Relaxed point defects in YSc3S8Ag4 (P3m1)

Each is one defect in a periodic cell, named by the atoms that it adds and removes. Nearby atoms may have rearranged, and its site needn't be the most stable one. Unless it was free, the lattice is the bulk crystal's, which may come from another functional.

S in place of one Y atom (Ag12S25Sc9Y2, charge +1), loosely relaxed in r2SCAN:
48
Lattice="7.6958 0 -6.7108 -3.8479 6.6647 -6.7108 3.8479 6.6647 6.7108" pbc="T T T"
S 3.842 6.659 -12.899
Ag 5.687 5.456 -9.673
Ag 1.909 5.705 -9.672
Ag 3.913 8.814 -9.665
S 3.765 4.421 -8.233
S 5.808 7.715 -8.236
S 1.919 7.843 -8.214
Sc 5.663 3.274 -6.908
Sc 0 6.767 -6.882
Sc 5.865 9.923 -6.907
Y 3.845 6.652 -6.59
S 3.82 2.21 -5.501
S 0.014 8.898 -5.484
S 7.702 8.852 -5.498
S 7.686 1.956 -5.41
S 5.88 5.353 -5.39
S 1.702 5.536 -5.381
S -2.15 5.672 -5.411
S 3.958 9.071 -5.39
S 5.999 12.334 -5.411
Ag 3.678 2.176 -3.079
Ag 7.788 8.843 -3.065
Ag -0.014 8.975 -3.051
Ag 0.037 2.036 -3.004
Ag 1.959 5.407 -2.954
Ag 5.862 5.631 -2.964
Ag 9.757 5.654 -3.002
Ag 3.717 8.95 -2.96
Ag 1.762 12.298 -3.002
S 1.968 1.129 -1.56
S 3.912 4.398 -1.56
S 1.866 7.721 -1.569
S 5.753 7.833 -1.575
S 9.561 7.803 -1.589
S -0.006 11.036 -1.587
S -0.039 4.382 -1.538
S 7.755 4.435 -1.539
S 3.81 11.157 -1.533
Sc 2.024 3.283 -0.211
Sc 7.672 6.762 -0.236
Sc 1.834 9.924 -0.226
Sc 5.851 3.373 -0.013
Sc -0.003 6.565 -0.024
Y 3.845 6.657 0.043
Sc 5.686 10.032 -0.024
S 1.823 5.36 1.291
S 5.983 5.555 1.29
S 3.733 9.05 1.291

S in place of one Y atom (Ag12S25Sc9Y2, charge -1), loosely relaxed in r2SCAN:
48
Lattice="7.6958 0 -6.7108 -3.8479 6.6647 -6.7108 3.8479 6.6647 6.7108" pbc="T T T"
S 3.671 6.703 -12.231
Ag 0.902 6.091 -9.86
Ag 5.791 5.47 -9.579
Ag 3.657 9.016 -9.636
S 3.785 4.44 -8.333
S 5.866 7.795 -8.311
S 1.908 7.784 -8.197
Sc 5.692 3.298 -6.982
Sc 5.904 9.978 -6.884
Sc 1.999 9.964 -6.788
Y 3.92 6.658 -6.749
Sc 0.039 6.566 -6.638
S 3.853 2.194 -5.559
S 5.915 5.392 -5.465
S 7.713 8.837 -5.494
S 7.482 2.141 -5.365
S 1.986 5.429 -5.383
S 0.061 8.859 -5.422
S 3.965 9.031 -5.445
S 5.658 12.411 -5.401
S -1.499 5.283 -5.247
Ag 3.251 2.034 -3.216
Ag 7.81 8.909 -3.07
Ag 5.836 5.507 -3.014
Ag 3.661 8.949 -3.025
Ag -0.096 9.279 -3.044
Ag 1.957 5.505 -2.938
S 5.749 7.793 -1.702
S 3.897 4.269 -1.601
S 7.784 4.462 -1.552
S 1.868 7.74 -1.584
S 9.577 7.812 -1.649
S 0.065 4.329 -1.512
S 3.853 11.073 -1.501
S 1.978 1.024 -1.361
S 0.083 11.13 -1.422
Sc 7.685 6.751 -0.333
Sc 2.007 3.216 -0.11
Sc 0.038 6.601 -0.099
Y 3.858 6.595 -0.12
Sc 5.788 9.988 -0.119
Sc 1.968 10.022 -0.004
S 5.947 5.506 1.21
S 1.867 5.392 1.275
S 3.929 8.867 1.258
Ag 2.43 5.693 3.642
Ag 5.483 5.879 3.581
Ag 4.01 8.539 3.691

S in place of one Y atom (Ag12S25Sc9Y2, charge -3), loosely relaxed in r2SCAN:
48
Lattice="7.6958 0 -6.7108 -3.8479 6.6647 -6.7108 3.8479 6.6647 6.7108" pbc="T T T"
Ag 5.833 5.628 -9.708
Ag 3.972 8.925 -9.72
Ag 1.957 5.641 -9.266
S 3.903 4.393 -8.265
S 5.859 7.814 -8.277
S 1.946 7.929 -8.308
Sc 5.929 3.275 -6.775
Sc -0.097 6.607 -6.769
Y 3.892 6.693 -6.806
Sc 5.843 10.242 -6.757
S 6.482 12.63 -6.184
S 0.031 8.861 -5.56
S 7.685 8.926 -5.563
S 3.93 2.237 -5.504
S 1.884 5.509 -5.456
S 7.755 2.357 -5.424
S -1.803 5.493 -5.415
S 5.901 5.525 -5.437
S 3.844 8.959 -5.43
S 5.139 11.86 -4.847
Ag 0.054 8.8 -3.182
Ag 7.677 8.926 -3.189
Ag 3.672 2.17 -3.116
Ag 2.01 5.553 -3.022
Ag 5.747 5.648 -3.002
Ag 3.89 8.731 -3.002
S 9.466 7.979 -1.727
S 0.077 10.851 -1.745
S 0.056 4.447 -1.558
S 3.904 4.395 -1.598
S 1.897 7.764 -1.585
S 5.87 7.834 -1.554
S 2.034 1.151 -1.536
S 7.736 4.503 -1.507
S 3.818 11.055 -1.521
Sc 1.886 3.278 -0.055
Sc 5.819 3.363 -0.072
Sc 0.037 6.655 -0.108
Y 3.87 6.68 -0.08
Sc 5.797 10.006 -0.083
Sc 1.915 10.108 -0.059
Sc 7.942 6.638 -0.012
S 1.852 5.519 1.305
S 5.838 5.512 1.28
S 3.883 9.002 1.291
Ag 2.369 5.822 3.705
Ag 5.349 5.837 3.658
Ag 3.899 8.469 3.68

S in place of one Y atom (Ag12S25Sc9Y2, charge -2, atomic moments summing to 0.7 μB), relaxed in r2SCAN:
48
Lattice="7.6958 0 -6.7108 -3.8479 6.6647 -6.7108 3.8479 6.6647 6.7108" pbc="T T T"
S 3.441 6.332 -11.962
Ag 3.833 8.731 -9.684
Ag 5.627 5.491 -9.63
S 1.891 7.757 -8.272
S 5.903 7.784 -8.325
S 3.846 4.35 -8.243
Sc 5.849 9.98 -6.919
Sc 5.862 3.296 -6.807
Y 3.907 6.642 -6.81
Sc 0.025 6.583 -6.667
S 3.911 2.147 -5.517
S 0.083 8.87 -5.476
S 7.695 8.883 -5.507
S 3.908 8.993 -5.488
S 7.731 2.477 -5.37
S 1.972 5.455 -5.38
S 5.912 5.511 -5.442
S -1.539 5.347 -5.272
S 5.463 12.097 -5.329
Ag 3.256 2.028 -3.197
Ag 7.898 8.845 -3.091
Ag 3.725 8.939 -3.057
Ag -0.013 9.28 -3.106
Ag 4.549 12.733 -3.134
Ag 0.122 1.973 -2.996
Ag 5.807 5.523 -2.996
Ag 1.987 5.558 -2.945
S 5.813 7.824 -1.693
S 3.894 4.292 -1.646
S 7.758 4.424 -1.617
S 1.866 7.795 -1.608
S 9.614 7.806 -1.565
S 0.064 4.399 -1.541
S 0.065 11.11 -1.461
S 1.958 1.029 -1.364
S 3.883 11.033 -1.444
Sc 7.724 6.697 -0.334
Sc 5.824 3.285 -0.17
Y 3.871 6.622 -0.179
Sc 0.057 6.638 -0.087
Sc 5.833 9.984 -0.05
Sc 1.913 3.248 -0.031
Sc 1.956 10.056 -0.011
S 5.917 5.469 1.173
S 1.901 5.51 1.274
S 3.921 8.889 1.278
Ag 5.443 6.03 3.494
Ag 2.478 5.791 3.629

S in place of one Sc atom (Ag12S25Sc8Y3, charge +1), loosely relaxed in r2SCAN:
48
Lattice="7.6958 0 -6.7108 -3.8479 6.6647 -6.7108 3.8479 6.6647 6.7108" pbc="T T T"
Ag 5.756 5.546 -9.707
Ag 4.184 9.057 -9.728
Ag 2.031 5.555 -9.646
S 5.864 7.679 -8.339
S 1.932 7.813 -8.31
S 3.841 4.309 -8.237
Y 3.911 6.634 -6.859
Sc 5.78 3.262 -6.757
Sc 0.064 6.678 -6.76
Sc 1.929 3.329 -6.668
S 5.77 9.989 -6.164
S 3.867 2.107 -5.489
S 0.102 8.916 -5.529
S 7.692 2.214 -5.426
S -1.822 5.517 -5.438
S 5.867 5.465 -5.44
S 1.912 5.553 -5.397
S 7.481 8.995 -5.42
S 5.72 11.941 -5.364
S 4.065 9.067 -5.346
Ag -0.466 9.139 -3.193
Ag 4.005 2.297 -3.081
Ag 1.788 12.275 -3.057
Ag 0.041 2.026 -2.97
Ag 9.687 5.239 -2.997
Ag 5.802 5.532 -2.997
Ag 1.781 5.712 -2.968
Ag 7.661 8.781 -3.021
Ag 3.736 8.954 -2.914
S 2.054 1.148 -1.587
S 0.001 4.346 -1.561
S 3.773 4.428 -1.614
S 7.621 4.485 -1.586
S 9.548 7.742 -1.599
S 0.125 11.045 -1.618
S 1.821 7.849 -1.527
S 5.747 7.839 -1.548
S 3.913 11.137 -1.506
Sc 5.711 3.431 -0.283
Sc -0.057 6.527 -0.226
Sc 7.582 6.64 -0.238
Sc 2.001 10.1 -0.175
Sc 1.914 3.313 -0.047
Y 3.787 6.688 0.011
S 5.887 5.465 1.238
S 1.746 5.506 1.297
S 3.778 9.032 1.334
Y 3.914 6.621 6.523

S in place of one Sc atom (Ag12S25Sc8Y3, charge -1), loosely relaxed in r2SCAN:
48
Lattice="7.6958 0 -6.7108 -3.8479 6.6647 -6.7108 3.8479 6.6647 6.7108" pbc="T T T"
Ag 5.807 5.687 -9.686
Ag 4.277 9.077 -9.711
Ag 1.892 5.671 -9.616
S 3.877 4.389 -8.299
S 5.921 7.739 -8.255
S 1.929 7.857 -8.308
Y 3.943 6.714 -6.855
Sc 5.802 3.293 -6.796
Sc 1.965 3.376 -6.793
Sc 0.061 6.638 -6.777
S 5.577 10.108 -5.657
S 3.876 2.158 -5.541
S 0.087 8.891 -5.546
S 7.686 2.219 -5.404
S -1.79 5.467 -5.392
S 5.859 5.484 -5.444
S 1.944 5.564 -5.438
S 3.736 9.157 -5.372
S 8.151 8.614 -5.343
S 5.491 12.172 -5.338
Ag -0.409 9.131 -3.189
Ag 3.928 2.227 -3.117
Ag 0.046 2.062 -2.992
Ag 9.734 5.143 -2.98
Ag 1.686 5.633 -3.027
Ag 5.77 5.555 -3.004
Ag 7.764 8.797 -2.983
Ag 3.466 9.098 -2.966
S 3.742 4.404 -1.668
S 5.732 7.894 -1.657
S 2.028 1.079 -1.56
S 7.594 4.529 -1.622
S 9.623 7.73 -1.555
S 1.833 7.779 -1.601
S 0.004 4.33 -1.536
S 0.163 11.013 -1.541
S 3.91 11.133 -1.488
Sc 5.704 3.447 -0.304
Sc 7.584 6.7 -0.3
Sc 1.905 3.272 -0.08
Y 3.799 6.689 -0.08
Y 0.034 13.211 -0.072
Sc 0.052 6.654 -0.041
Sc 1.976 9.93 -0.02
S 5.855 5.526 1.187
S 1.882 5.391 1.294
S 3.986 8.985 1.302
Ag 5.373 5.669 3.556

S in place of one Sc atom (Ag12S25Sc8Y3, charge -3), loosely relaxed in r2SCAN:
48
Lattice="7.6958 0 -6.7108 -3.8479 6.6647 -6.7108 3.8479 6.6647 6.7108" pbc="T T T"
Ag 5.856 5.429 -9.714
Ag 4.271 9.143 -9.639
Ag 1.958 5.428 -9.317
S 5.864 7.594 -8.393
S 3.905 4.267 -8.295
S 1.829 7.829 -8.31
Sc 5.826 3.279 -6.776
Sc -0.021 6.62 -6.805
Y 3.881 6.721 -6.844
Sc 1.966 9.95 -6.801
Y 7.624 13.143 -6.742
S 5.631 11.402 -6.24
S 3.812 2.251 -5.539
S 1.829 5.472 -5.48
S 5.847 5.476 -5.486
S -0.007 8.836 -5.491
S 7.8 8.778 -5.506
S 7.702 2.257 -5.38
S -1.838 5.41 -5.426
S 3.68 8.907 -5.412
S 5.676 12.93 -4.87
Ag 3.7 1.929 -3.15
Ag 5.341 5.678 -3.122
Ag 2.374 5.751 -3.144
Ag 3.885 8.375 -3.089
Ag 7.749 8.679 -3.118
Ag -0.404 9.126 -3.104
Ag 0.012 2.229 -3
Ag 9.618 5.054 -2.848
S 7.279 4.586 -1.837
S 0.37 11.128 -1.817
S 1.852 7.744 -1.575
S 5.821 7.812 -1.558
S 9.617 7.767 -1.569
S 1.933 1.135 -1.462
S 3.729 4.3 -1.535
S 0.043 4.372 -1.495
S 3.833 11.045 -1.514
Sc 7.802 6.525 -0.108
Y 3.843 6.609 -0.055
Sc 0.005 6.672 -0.065
Sc 1.876 9.911 -0.081
Sc 5.755 9.987 -0.11
Sc 1.882 3.325 0.024
S 5.912 5.469 1.228
S 3.882 8.937 1.281
S 1.851 5.486 1.372
Ag 5.901 5.861 3.59

S in place of one Sc atom (Ag12S25Sc8Y3, charge -2, atomic moments summing to 0.8 μB), loosely relaxed in r2SCAN:
48
Lattice="7.6958 0 -6.7108 -3.8479 6.6647 -6.7108 3.8479 6.6647 6.7108" pbc="T T T"
Ag 5.833 5.472 -9.697
Ag 4.243 9.138 -9.655
Ag 1.911 5.423 -9.33
S 5.862 7.63 -8.381
S 3.886 4.28 -8.288
S 1.831 7.815 -8.3
Sc 5.824 3.284 -6.795
Sc -0.018 6.622 -6.777
Y 3.88 6.722 -6.826
Sc 1.945 9.931 -6.779
Y 7.653 13.178 -6.771
S 5.642 11.361 -6.321
S 3.822 2.227 -5.54
S 1.836 5.469 -5.47
S 5.859 5.473 -5.481
S -0.02 8.839 -5.474
S 7.79 8.784 -5.503
S 7.692 2.25 -5.385
S -1.849 5.417 -5.411
S 3.698 8.926 -5.413
S 5.681 12.836 -4.911
Ag 3.723 1.929 -3.153
Ag 2.354 5.741 -3.127
Ag 5.346 5.656 -3.121
Ag 3.881 8.34 -3.105
Ag 7.767 8.722 -3.113
Ag -0.392 9.137 -3.082
Ag -0.005 2.251 -2.985
Ag 9.594 5.063 -2.875
S 7.291 4.588 -1.83
S 0.359 11.155 -1.829
S 1.858 7.762 -1.572
S 5.826 7.809 -1.566
S 9.613 7.762 -1.582
S 1.953 1.131 -1.481
S 3.742 4.296 -1.543
S 0.039 4.382 -1.499
S 3.807 11.047 -1.487
Y 3.843 6.612 -0.057
Sc 7.784 6.56 -0.132
Sc 0.007 6.684 -0.072
Sc 5.761 9.979 -0.099
Sc 1.875 3.333 0.02
Sc 1.899 9.897 -0.027
S 5.914 5.466 1.23
S 3.896 8.926 1.298
S 1.855 5.485 1.365
Ag 5.959 5.828 3.608

Ag in place of one S atom (Ag13S23Sc9Y3, charge +1), loosely relaxed in r2SCAN:
48
Lattice="7.6958 0 -6.7108 -3.8479 6.6647 -6.7108 3.8479 6.6647 6.7108" pbc="T T T"
Ag 3.842 8.469 -9.752
Ag 1.964 5.614 -9.728
Ag 5.711 5.619 -9.7
S 3.838 4.413 -8.289
S 1.858 7.812 -8.256
S 5.835 7.82 -8.258
Sc 5.783 3.363 -6.801
Sc -0.019 6.623 -6.785
Y 3.855 6.668 -6.719
Sc 5.86 9.943 -6.708
S 3.85 2.276 -5.486
S -0.053 8.852 -5.473
S 7.753 8.852 -5.479
S 5.64 12.142 -5.456
S 7.674 2.344 -5.405
S -1.836 5.476 -5.417
S 1.816 5.498 -5.415
S 5.895 5.494 -5.401
S 3.845 9.033 -5.446
Ag 3.807 2.195 -3.076
Ag 0.036 8.885 -3.063
Ag 7.713 8.919 -3.066
Ag -0.012 2.153 -2.989
Ag 1.972 5.57 -2.98
Ag 5.463 5.722 -3.023
Ag 3.868 8.855 -3.007
Ag 1.868 12.246 -3.014
Ag 7.708 4.412 -1.981
S 1.959 1.127 -1.574
S -0.007 4.433 -1.56
S 3.852 4.357 -1.554
S 1.897 7.793 -1.581
S 5.836 7.809 -1.567
S 9.547 7.802 -1.554
S -0.01 11.033 -1.557
S 3.839 11.115 -1.564
Sc 1.885 3.326 -0.082
Sc 0.02 6.633 -0.09
Sc 1.97 9.992 -0.08
Sc 5.752 10.028 -0.091
Sc 5.68 3.278 -0.002
Y 3.857 6.655 -0.032
Sc 7.688 6.756 -0.005
S 1.825 5.472 1.302
S 5.892 5.474 1.26
S 3.866 8.998 1.291
Ag 2.24 5.734 3.675
Y 3.841 6.661 6.685

Ag in place of one S atom (Ag13S23Sc9Y3, charge +3), loosely relaxed in r2SCAN:
48
Lattice="7.6958 0 -6.7108 -3.8479 6.6647 -6.7108 3.8479 6.6647 6.7108" pbc="T T T"
Ag 3.819 8.146 -9.781
Ag 1.933 5.687 -9.666
Ag 5.718 5.696 -9.655
S 3.842 4.454 -8.245
S 1.85 7.898 -8.19
S 5.823 7.881 -8.188
Sc 5.774 3.366 -6.819
Sc 1.896 3.396 -6.738
Sc -0.044 6.593 -6.748
Y 3.805 6.709 -6.697
Y 7.677 13.262 -6.71
Sc 6.012 9.845 -6.494
Sc 1.696 9.865 -6.481
S 7.666 2.276 -5.377
S 3.879 2.42 -5.367
S -1.848 5.458 -5.374
S 1.815 5.527 -5.368
S 5.862 5.538 -5.381
S -0.18 8.791 -5.369
S 7.882 8.755 -5.374
S 3.851 9.061 -5.41
S 5.629 12.103 -5.407
Ag 7.692 4.426 -3.985
Ag 5.14 5.918 -3.074
Ag 3.689 2.237 -2.98
Ag 0.125 8.804 -2.985
Ag 4.013 8.824 -2.964
Ag 7.544 9.059 -3.014
Ag 1.8 12.142 -2.953
Ag -0.113 2.144 -2.927
Ag 2.046 5.53 -2.938
S 1.919 1.088 -1.547
S 0.003 4.437 -1.517
S 3.919 4.354 -1.454
S 1.958 7.771 -1.537
S 5.916 7.754 -1.464
S 9.483 7.765 -1.476
S -0.082 10.984 -1.495
S 3.852 11.103 -1.546
Sc 1.894 3.286 -0.104
Sc 0.047 6.649 -0.116
Y 3.914 6.68 0.04
Sc 2.016 9.985 -0.039
Sc 7.72 6.924 0.235
S 1.872 5.468 1.331
S 5.939 5.46 1.309
S 3.894 8.992 1.356
Ag 2.529 5.943 3.639

Ag in place of one S atom (Ag13S23Sc9Y3, charge -1), loosely relaxed in r2SCAN:
48
Lattice="7.6958 0 -6.7108 -3.8479 6.6647 -6.7108 3.8479 6.6647 6.7108" pbc="T T T"
Ag 1.769 5.649 -9.582
Ag 5.617 5.642 -9.629
S 3.714 4.444 -8.286
S 5.665 7.913 -8.316
S 1.793 7.844 -8.14
Sc 5.715 3.418 -7.128
Sc 1.825 3.465 -6.687
Sc -0.117 6.67 -6.739
Y 3.82 6.694 -6.709
Sc 1.752 9.97 -6.58
Sc 5.746 9.975 -6.618
S 3.864 2.397 -5.463
S 7.487 2.376 -5.52
S 7.658 8.779 -5.525
S -1.955 5.496 -5.379
S 1.713 5.601 -5.37
S -0.21 8.901 -5.387
S 3.765 9.054 -5.337
S 5.652 12.207 -5.305
Ag 6.076 5.473 -5.216
Ag 3.542 5.136 -3.848
Ag 4.741 7.634 -3.683
Ag 7.614 3.346 -3.367
Ag 7.578 7.859 -3.281
Ag 4.694 2.593 -3.205
Ag 9.591 5.551 -3.037
Ag 0.055 8.784 -2.994
Ag 0.025 2.173 -2.927
Ag 1.846 12.226 -2.857
Ag 5.89 5.506 -2.52
S -0.019 4.462 -1.717
S 9.466 7.76 -1.584
S 1.944 7.869 -1.621
S 1.927 1.155 -1.534
S -0.128 11.052 -1.537
S 3.767 11.127 -1.467
S 3.725 4.371 -1.36
S 5.783 7.921 -1.294
S 7.671 4.448 -1.21
Sc -0.02 6.735 -0.476
Sc 1.761 3.342 -0.098
Sc 1.877 9.999 -0.093
Y 11.476 6.662 -0.045
Y 3.702 6.718 0.06
Sc 7.618 6.755 0.152
S 1.588 5.543 1.249
S 5.738 5.553 1.418
S 3.746 9.046 1.363

Ag in place of one S atom (Ag13S23Sc9Y3, charge -3), loosely relaxed in r2SCAN:
48
Lattice="7.6958 0 -6.7108 -3.8479 6.6647 -6.7108 3.8479 6.6647 6.7108" pbc="T T T"
Ag 2.275 5.795 -9.938
Ag 5.204 5.69 -9.753
Ag 3.845 8.391 -9.654
S 1.731 7.574 -8.188
S 5.96 7.595 -8.215
S 3.812 4.316 -8.15
Sc 5.857 9.92 -6.986
Y 3.853 6.634 -6.702
Sc 1.955 3.332 -6.613
Sc 5.734 3.345 -6.649
Sc -0.041 6.669 -6.621
S 3.853 9.051 -5.555
S 5.636 12.083 -5.585
S 7.685 2.218 -5.403
S 0.002 8.886 -5.363
S 7.698 8.888 -5.423
S 3.871 2.181 -5.334
S -1.879 5.441 -5.349
S 1.85 5.529 -5.278
S 5.867 5.549 -5.301
Ag -1.405 9.693 -3.363
Ag 5.201 2.988 -3.296
Ag 7.659 7.556 -3.321
Ag 3.435 9.293 -3.161
Ag 2.211 12.113 -3.076
Ag 0.237 2.266 -2.88
Ag 1.67 5.684 -2.875
Ag 5.624 5.719 -2.783
Ag 9.732 5.72 -2.81
Ag 7.688 4.247 -2.019
S 0.255 10.988 -1.591
S 2.055 1.086 -1.526
S 3.638 4.36 -1.549
S 1.912 7.836 -1.523
S 5.749 7.998 -1.496
S 9.644 7.995 -1.55
S -0.035 4.433 -1.402
S 3.909 11.087 -1.377
Sc 5.686 3.285 -0.223
Sc 7.695 6.723 -0.234
Sc 1.926 3.255 -0.031
Y 3.879 6.649 -0.04
Sc 0.085 6.663 -0.003
Sc 1.976 9.939 0.008
S 5.936 5.452 1.189
S 1.913 5.475 1.366
S 3.883 8.921 1.417
Y 3.855 6.61 6.582

Ag in place of one S atom (Ag13S23Sc9Y3, charge +2, atomic moments summing to 0.6 μB), loosely relaxed in r2SCAN:
48
Lattice="7.6958 0 -6.7108 -3.8479 6.6647 -6.7108 3.8479 6.6647 6.7108" pbc="T T T"
Ag 3.838 8.303 -9.799
Ag 1.973 5.688 -9.716
Ag 5.685 5.683 -9.701
S 3.837 4.432 -8.285
S 1.867 7.856 -8.234
S 5.828 7.856 -8.239
Sc 5.788 3.379 -6.819
Sc -0.034 6.604 -6.791
Y 3.851 6.672 -6.696
Y 7.69 13.319 -6.71
Sc 1.771 9.903 -6.618
Sc 5.926 9.908 -6.626
S 3.856 2.338 -5.455
S -0.11 8.826 -5.451
S 7.801 8.815 -5.458
S 7.669 2.363 -5.392
S -1.835 5.464 -5.412
S 1.81 5.508 -5.406
S 5.921 5.494 -5.392
S 3.852 9.047 -5.437
S 5.631 12.133 -5.443
Ag 3.755 2.165 -3.053
Ag 5.309 5.815 -3.077
Ag 7.692 8.998 -3.056
Ag -0.102 2.126 -2.981
Ag 2.046 5.52 -2.976
Ag 0.107 8.839 -3.049
Ag 3.942 8.808 -2.996
Ag 1.791 12.189 -2.995
Ag 7.714 4.421 -2.47
S 1.935 1.113 -1.58
S -0.009 4.436 -1.578
S 1.921 7.781 -1.581
S 3.845 11.111 -1.584
S 3.894 4.346 -1.528
S 5.872 7.779 -1.536
S 9.511 7.776 -1.524
S -0.057 11.018 -1.541
Sc 1.87 3.314 -0.108
Sc 0.035 6.627 -0.114
Sc 1.992 9.99 -0.091
Sc 5.741 10.051 -0.084
Y 3.861 6.656 0.003
Sc 7.694 6.834 0.092
S 1.808 5.45 1.311
S 5.911 5.465 1.275
S 3.875 9.002 1.302
Ag 2.395 5.85 3.616

Ag in place of one S atom (Ag13S23Sc9Y3, charge -2, atomic moments summing to 0.6 μB), loosely relaxed in r2SCAN:
48
Lattice="7.6958 0 -6.7108 -3.8479 6.6647 -6.7108 3.8479 6.6647 6.7108" pbc="T T T"
Ag 2.323 5.63 -9.859
Ag 3.851 8.215 -9.788
Ag 5.331 5.599 -9.725
S 3.816 4.32 -8.152
S 1.77 7.64 -8.21
S 5.909 7.656 -8.225
Sc 5.897 9.954 -6.902
Sc 5.74 3.366 -6.68
Sc -0.037 6.662 -6.667
Y 3.845 6.652 -6.683
Sc 1.951 3.327 -6.618
S 3.855 9.073 -5.544
S 5.661 12.112 -5.536
S 7.66 2.246 -5.426
S -1.861 5.459 -5.362
S 7.73 8.879 -5.449
S 3.886 2.187 -5.345
S 1.838 5.522 -5.302
S 5.879 5.556 -5.318
S -0.032 8.878 -5.348
Ag 5.196 2.962 -3.27
Ag 7.638 7.768 -3.272
Ag -1.388 9.669 -3.293
Ag 3.252 9.383 -3.195
Ag 2.148 12.223 -3.035
Ag 0.21 2.26 -2.887
Ag 1.749 5.678 -2.888
Ag 5.699 5.682 -2.791
Ag 9.657 5.699 -2.83
Ag 7.695 4.108 -2.016
S 9.62 7.931 -1.572
S 0.262 10.996 -1.58
S 2.059 1.112 -1.537
S 3.637 4.362 -1.535
S 1.913 7.841 -1.543
S 5.785 7.935 -1.496
S -0.05 4.442 -1.447
S 3.937 11.095 -1.408
Sc 7.694 6.714 -0.164
Sc 5.644 3.289 -0.148
Sc 0.071 6.66 -0.056
Sc 1.924 3.281 -0.022
Y 3.865 6.649 -0.042
Sc 1.999 9.953 -0.009
S 5.92 5.457 1.221
S 1.875 5.499 1.358
S 3.893 8.93 1.402
Y 3.87 6.614 6.572

Ag in place of one Y atom (Ag13S24Sc9Y2, charge -2), loosely relaxed in r2SCAN:
48
Lattice="7.6958 0 -6.7108 -3.8479 6.6647 -6.7108 3.8479 6.6647 6.7108" pbc="T T T"
Ag 3.875 6.654 -12.01
Ag 1.934 5.591 -9.691
Ag 5.699 5.578 -9.688
Ag 3.877 8.831 -9.686
S 3.829 4.351 -8.327
S 1.856 7.832 -8.319
S 5.864 7.801 -8.32
Sc 5.825 3.275 -6.826
Sc -0.055 6.638 -6.813
Y 3.849 6.656 -6.836
Sc 5.793 10.067 -6.834
S 3.855 2.229 -5.529
S 1.856 5.488 -5.457
S 5.862 5.498 -5.465
S 0.026 8.865 -5.521
S 7.674 8.871 -5.531
S 3.85 8.976 -5.469
S 7.703 2.455 -5.394
S -1.699 5.402 -5.387
S 5.574 12.102 -5.403
Ag 3.503 2.034 -3.16
Ag 8.009 8.73 -3.156
Ag 0.028 9.245 -3.149
Ag 0.038 2.002 -3.019
Ag 2.03 5.576 -3.025
Ag 5.633 5.656 -3.04
Ag 9.804 5.655 -3.007
Ag 3.828 8.814 -3.03
S 3.871 4.342 -1.622
S 0.022 4.418 -1.574
S 7.696 4.468 -1.585
S 1.846 7.79 -1.624
S 5.834 7.837 -1.626
S 3.816 11.097 -1.575
S 1.943 1.109 -1.488
S 9.611 7.791 -1.526
S 0.002 11.09 -1.514
Sc 1.906 3.279 -0.092
Sc 5.804 3.345 -0.11
Sc 0.014 6.624 -0.105
Y 3.855 6.648 -0.125
Sc 7.771 6.665 -0.113
Sc 1.889 10.033 -0.105
Sc 5.748 10.009 -0.112
S 1.853 5.505 1.269
S 5.861 5.5 1.257
S 3.853 8.96 1.254
Ag 5.537 5.712 3.675

Ag in place of one Sc atom (Ag13S24Sc8Y3, charge -2), loosely relaxed in r2SCAN:
48
Lattice="7.6958 0 -6.7108 -3.8479 6.6647 -6.7108 3.8479 6.6647 6.7108" pbc="T T T"
Ag 5.691 5.651 -9.765
Ag 4.224 9.1 -9.723
Ag 1.999 5.591 -9.642
S 3.861 4.365 -8.283
S 5.863 7.688 -8.316
S 1.892 7.847 -8.308
Sc 5.793 3.303 -6.808
Sc 0.032 6.665 -6.812
Y 3.882 6.728 -6.8
S 3.842 2.237 -5.537
S -1.806 5.469 -5.459
S 1.853 5.506 -5.452
S 5.855 5.489 -5.456
S -0.016 8.885 -5.538
S 7.704 2.3 -5.438
S 7.952 8.727 -5.442
Ag 5.835 9.965 -5.363
S 3.592 8.902 -5.331
S 5.654 12.436 -5.339
Ag -0.43 9.114 -3.167
Ag 3.918 2.251 -3.124
Ag 7.679 8.877 -3.055
Ag -0.002 2.146 -3.015
Ag 9.629 5.097 -3.003
Ag 5.795 5.536 -3.026
Ag 1.874 5.611 -3.016
Ag 3.778 8.902 -2.916
S 2.011 1.149 -1.601
S -0.01 4.389 -1.573
S 3.793 4.398 -1.619
S 7.584 4.513 -1.557
S 1.832 7.79 -1.598
S 5.794 7.838 -1.596
S 9.585 7.774 -1.605
S 0.147 11.058 -1.627
S 3.884 11.139 -1.546
Sc 1.905 3.32 -0.123
Sc 5.796 3.352 -0.115
Sc 0.001 6.645 -0.102
Sc 7.711 6.646 -0.119
Y 3.832 6.666 -0.093
Sc 1.933 9.975 -0.116
Sc 5.768 10.021 -0.104
Y -0.005 13.26 -0.093
S 5.865 5.515 1.243
S 1.848 5.461 1.277
S 3.889 8.983 1.263
Ag 5.596 5.669 3.635
